Relaxed structures: P63/mmc Mg(0001) on I-4 Ni3P(110)

16 cells of Mg(0001) on 5 of Ni3P(110), with [1-210] along [1-15]; the film is strained by −0.5% and −0.8% in the plane and +0.4% along its normal. The learned potential PET-MAD placed the film on the substrate, for up to three pairs of terminations. DFT then relaxed up to 6 Å on each side of the interface, with the rest of the substrate held and the rest of the film rigid, and the same atoms of each slab alone.

The interface (Mg80Ni120P40), relaxed in r2SCAN+rVV10:
240
Lattice="-10.7924 -6.2539 0 10.7924 -6.2539 0 0 0 38.4" pbc="T T F"
Ni -4.296 -9.553 7.606
Ni 0.021 -9.553 7.606
Ni 4.338 -9.553 7.606
Ni -5.281 -7.144 7.562
Ni -0.964 -7.144 7.562
Ni 3.353 -7.144 7.562
Ni 7.67 -7.144 7.562
Ni -2.138 -3.299 7.606
Ni 2.179 -3.299 7.606
Ni 1.195 -0.89 7.562
P -7.447 -7.773 7.733
P -3.13 -7.773 7.733
P 1.187 -7.773 7.733
P 5.504 -7.773 7.733
P -0.972 -1.519 7.733
Ni -1.056 -11.846 7.842
Ni -7.531 -5.592 7.842
Ni -3.214 -5.592 7.842
Ni 1.103 -5.592 7.842
Ni 5.42 -5.592 7.842
P 1.118 -11.307 8.156
P -5.357 -5.053 8.156
P -1.04 -5.053 8.156
P 3.277 -5.053 8.156
P 7.594 -5.053 8.156
Ni -2.061 -9.475 8.636
Ni 2.256 -9.475 8.636
Ni -4.22 -3.221 8.636
Ni 0.097 -3.221 8.636
Ni 4.414 -3.221 8.636
Ni -6.467 -6.922 9.63
Ni -2.15 -6.922 9.63
Ni 2.167 -6.922 9.63
Ni 6.484 -6.922 9.63
Ni 0.008 -0.668 9.63
Ni -4.333 -8.184 9.689
Ni -0.016 -8.184 9.689
Ni 4.301 -8.184 9.689
Ni -2.175 -1.93 9.689
Ni 2.142 -1.93 9.689
Ni -0.011 -10.575 9.993
Ni -6.486 -4.321 9.993
Ni -2.169 -4.321 9.993
Ni 2.148 -4.321 9.993
Ni 6.465 -4.321 9.993
Ni -8.648 -5.547 10.121
Ni -4.331 -5.547 10.121
Ni -0.014 -5.547 10.121
Ni 4.303 -5.547 10.121
Ni 8.62 -5.547 10.121
Ni -2.116 -9.167 11.022
Ni 2.201 -9.167 11.022
Ni -4.275 -2.913 11.022
Ni 0.042 -2.913 11.022
Ni 4.359 -2.913 11.022
P -7.64 -7.287 11.353
P -3.323 -7.287 11.353
P 0.994 -7.287 11.353
P 5.311 -7.287 11.353
P -1.164 -1.033 11.353
P 1.157 -10.866 11.884
Ni -5.475 -6.886 11.931
Ni -1.158 -6.886 11.931
Ni 3.159 -6.886 11.931
Ni 7.476 -6.886 11.931
P -5.318 -4.612 11.884
P -1.001 -4.612 11.884
P 3.316 -4.612 11.884
P 7.633 -4.612 11.884
Ni 1 -0.632 11.931
Ni -4.338 -9.055 12.25
Ni -0.021 -9.055 12.25
Ni 4.296 -9.055 12.25
Ni -2.18 -2.801 12.25
Ni 2.137 -2.801 12.25
Ni -0.979 -11.463 12.308
Ni -7.454 -5.209 12.308
Ni -3.137 -5.209 12.308
Ni 1.18 -5.209 12.308
Ni 5.497 -5.209 12.308
Ni -2.168 -9.68 13.633
Ni 2.149 -9.682 13.638
Ni -7.441 -7.292 13.613
Ni -3.134 -7.289 13.626
Ni 1.179 -7.294 13.637
Ni 5.468 -7.277 13.636
Ni -4.337 -3.422 13.625
Ni -0.005 -3.426 13.613
Ni 4.314 -3.429 13.632
Ni -0.989 -1.033 13.613
Ni 0.978 -11.834 13.989
P -5.303 -7.873 14.023
P -0.995 -7.875 14.042
P 7.622 -7.866 14.016
Ni -5.493 -5.584 13.995
Ni -1.149 -5.593 13.983
Ni 3.182 -5.604 13.991
Ni 7.446 -5.579 13.996
P 1.171 -1.622 14.001
P 3.315 -7.878 14.058
P -3.309 -5.176 14.546
P 1.032 -5.199 14.537
P -1.165 -11.437 14.565
P -7.636 -5.176 14.576
P 5.317 -5.182 14.594
Ni -4.271 -9.567 14.915
Ni 0.046 -9.568 14.916
Ni 4.359 -9.569 14.919
Ni -2.118 -3.304 14.884
Ni 2.215 -3.321 14.897
Ni -8.61 -6.899 15.753
Ni -4.302 -6.894 15.791
Ni 0.004 -6.924 15.82
Ni 4.313 -6.928 15.846
Ni 8.626 -6.903 15.774
Ni -2.183 -8.153 15.931
Ni 6.434 -8.171 15.892
Ni -6.481 -8.141 15.9
Ni -0.029 -1.888 15.854
Ni 2.132 -8.181 15.954
Ni -0.06 -4.267 16.119
Ni -2.245 -10.522 16.217
Ni -4.383 -4.278 16.199
Ni 2.09 -10.534 16.263
Ni -2.142 -5.556 16.306
Ni 2.189 -5.614 16.319
Ni 4.271 -4.271 16.257
Ni -0.009 -11.782 16.357
Ni 6.455 -5.564 16.388
Ni -6.482 -5.533 16.369
Ni -4.265 -9.084 17.277
Ni 0.017 -9.119 17.299
Ni 4.345 -9.116 17.31
Ni -2.037 -2.821 17.271
Ni 2.303 -2.797 17.25
P 7.482 -7.301 17.634
P 1.022 -0.972 17.578
P -1.136 -7.276 17.72
P -5.426 -7.208 17.67
P 3.148 -7.293 17.758
P 1.163 -4.576 17.896
P -3.142 -4.543 17.996
P -1.116 -10.866 18.073
P -7.561 -4.593 18.132
P 5.44 -4.588 18.149
Ni 9.65 -6.853 18.219
Ni -7.652 -6.763 18.232
Ni -3.228 -6.685 18.242
Ni 0.989 -6.754 18.324
Ni 5.314 -6.812 18.32
Ni 0.118 -2.785 18.314
Ni -0.989 -5.088 18.418
Ni 4.359 -2.733 18.372
Ni -2.263 -9.048 18.491
Ni 7.596 -5.293 18.52
Ni 3.233 -5.164 18.531
Ni -5.377 -5.147 18.508
Ni -4.272 -2.813 18.456
Ni 0.989 -11.483 18.581
Ni 2.103 -9.076 18.582
Mg -0.311 -9.182 20.016
Mg 4.46 -9.079 19.994
Mg -4.108 -7.855 20.22
Mg -1.458 -2.941 20.175
Mg 1.424 -1.366 20.195
Mg 7.006 -7.384 20.389
Mg 1.238 -4.536 20.443
Mg -1.356 -6.444 20.48
Mg -6.571 -6.285 20.538
Mg 9.718 -5.869 20.548
Mg 1.891 -7.494 20.636
Mg 4.408 -5.96 20.649
Mg -3.931 -4.629 20.559
Mg 7.077 -4.327 20.702
Mg 3.99 -3.085 20.741
Mg 1.952 -10.695 20.766
Mg -0.198 -7.599 23.025
Mg 5.107 -7.633 23.03
Mg -5.786 -4.494 23.009
Mg -0.381 -4.503 23.027
Mg -3.033 -2.92 22.985
Mg -0.329 -1.392 22.985
Mg -0.24 -10.694 23.059
Mg -2.864 -9.087 23.073
Mg -5.64 -7.653 23.073
Mg -8.397 -6.141 23.119
Mg -3.027 -6.057 23.088
Mg 7.843 -6.037 23.108
Mg 2.446 -5.941 23.117
Mg 2.312 -2.913 23.106
Mg 2.456 -9.116 23.187
Mg 5.187 -4.46 23.159
Mg 1.536 -10.733 25.677
Mg -1.162 -9.17 25.677
Mg 4.234 -9.17 25.677
Mg -3.861 -7.606 25.677
Mg 1.536 -7.606 25.677
Mg 6.932 -7.606 25.677
Mg -6.559 -6.043 25.677
Mg -1.163 -6.043 25.677
Mg 4.234 -6.043 25.677
Mg 9.63 -6.043 25.677
Mg -3.861 -4.479 25.677
Mg 1.536 -4.479 25.677
Mg 6.932 -4.479 25.677
Mg -1.163 -2.916 25.677
Mg 4.234 -2.916 25.677
Mg 1.536 -1.352 25.677
Mg -0.268 -10.734 28.281
Mg -2.966 -9.171 28.281
Mg 2.43 -9.171 28.281
Mg -5.664 -7.607 28.281
Mg -0.268 -7.607 28.281
Mg 5.128 -7.607 28.281
Mg -8.363 -6.044 28.281
Mg -2.966 -6.044 28.281
Mg 2.43 -6.044 28.281
Mg 7.826 -6.044 28.281
Mg -5.664 -4.48 28.281
Mg -0.268 -4.48 28.281
Mg 5.128 -4.48 28.281
Mg -2.966 -2.917 28.281
Mg 2.43 -2.917 28.281
Mg -0.268 -1.353 28.281
Mg 1.535 -10.735 30.907
Mg -1.163 -9.171 30.907
Mg 4.233 -9.171 30.907
Mg -3.861 -7.608 30.907
Mg 1.535 -7.608 30.907
Mg 6.931 -7.608 30.907
Mg -6.559 -6.044 30.907
Mg -1.163 -6.044 30.907
Mg 4.233 -6.044 30.907
Mg 9.629 -6.044 30.907
Mg -3.861 -4.481 30.907
Mg 1.535 -4.481 30.907
Mg 6.931 -4.481 30.907
Mg -1.163 -2.917 30.907
Mg 4.233 -2.917 30.907
Mg 1.535 -1.354 30.907

The strained slab of P63/mmc Mg(0001) alone (Mg80), relaxed in r2SCAN+rVV10:
80
Lattice="-10.7924 -6.2539 0 10.7924 -6.2539 0 0 0 24" pbc="T T F"
Mg 1.519 -10.736 6.773
Mg -1.179 -9.173 6.779
Mg 4.217 -9.171 6.781
Mg -3.877 -7.609 6.779
Mg 1.518 -7.61 6.774
Mg 6.916 -7.61 6.777
Mg -6.575 -6.045 6.777
Mg -1.179 -6.046 6.774
Mg 4.219 -6.045 6.777
Mg 9.614 -6.046 6.775
Mg -3.876 -4.483 6.773
Mg 1.52 -4.484 6.774
Mg 6.916 -4.482 6.775
Mg -1.177 -2.919 6.775
Mg 4.218 -2.919 6.773
Mg 1.519 -1.355 6.775
Mg -0.284 -10.739 9.399
Mg -2.984 -9.175 9.399
Mg 2.413 -9.177 9.399
Mg -5.682 -7.612 9.4
Mg -0.285 -7.611 9.401
Mg 5.113 -7.611 9.402
Mg 2.414 -6.051 9.398
Mg -8.379 -6.049 9.399
Mg -2.983 -6.047 9.4
Mg 7.811 -6.046 9.399
Mg -5.679 -4.485 9.399
Mg -0.285 -4.486 9.398
Mg 5.111 -4.484 9.4
Mg -2.982 -2.922 9.399
Mg 2.412 -2.923 9.399
Mg -0.285 -1.357 9.401
Mg 1.521 -10.738 11.997
Mg -1.177 -9.175 11.997
Mg 4.219 -9.175 11.997
Mg -3.876 -7.611 11.997
Mg 1.521 -7.611 11.997
Mg 6.917 -7.611 11.997
Mg -6.574 -6.048 11.997
Mg -1.177 -6.048 11.997
Mg 4.219 -6.048 11.997
Mg 9.615 -6.048 11.997
Mg -3.876 -4.484 11.997
Mg 1.521 -4.484 11.997
Mg 6.917 -4.484 11.997
Mg -1.177 -2.921 11.997
Mg 4.219 -2.921 11.997
Mg 1.521 -1.357 11.997
Mg -0.283 -10.739 14.601
Mg -2.981 -9.176 14.601
Mg 2.415 -9.176 14.601
Mg -5.679 -7.612 14.601
Mg -0.283 -7.612 14.601
Mg 5.113 -7.612 14.601
Mg -8.377 -6.049 14.601
Mg -2.981 -6.049 14.601
Mg 2.415 -6.049 14.601
Mg 7.811 -6.049 14.601
Mg -5.679 -4.485 14.601
Mg -0.283 -4.485 14.601
Mg 5.113 -4.485 14.601
Mg -2.981 -2.922 14.601
Mg 2.415 -2.922 14.601
Mg -0.283 -1.358 14.601
Mg 1.52 -10.739 17.227
Mg -1.178 -9.176 17.227
Mg 4.218 -9.176 17.227
Mg -3.876 -7.612 17.227
Mg 1.52 -7.612 17.227
Mg 6.916 -7.612 17.227
Mg -6.574 -6.049 17.227
Mg -1.178 -6.049 17.227
Mg 4.218 -6.049 17.227
Mg 9.614 -6.049 17.227
Mg -3.876 -4.486 17.227
Mg 1.52 -4.486 17.227
Mg 6.916 -4.486 17.227
Mg -1.178 -2.922 17.227
Mg 4.218 -2.922 17.227
Mg 1.52 -1.359 17.227
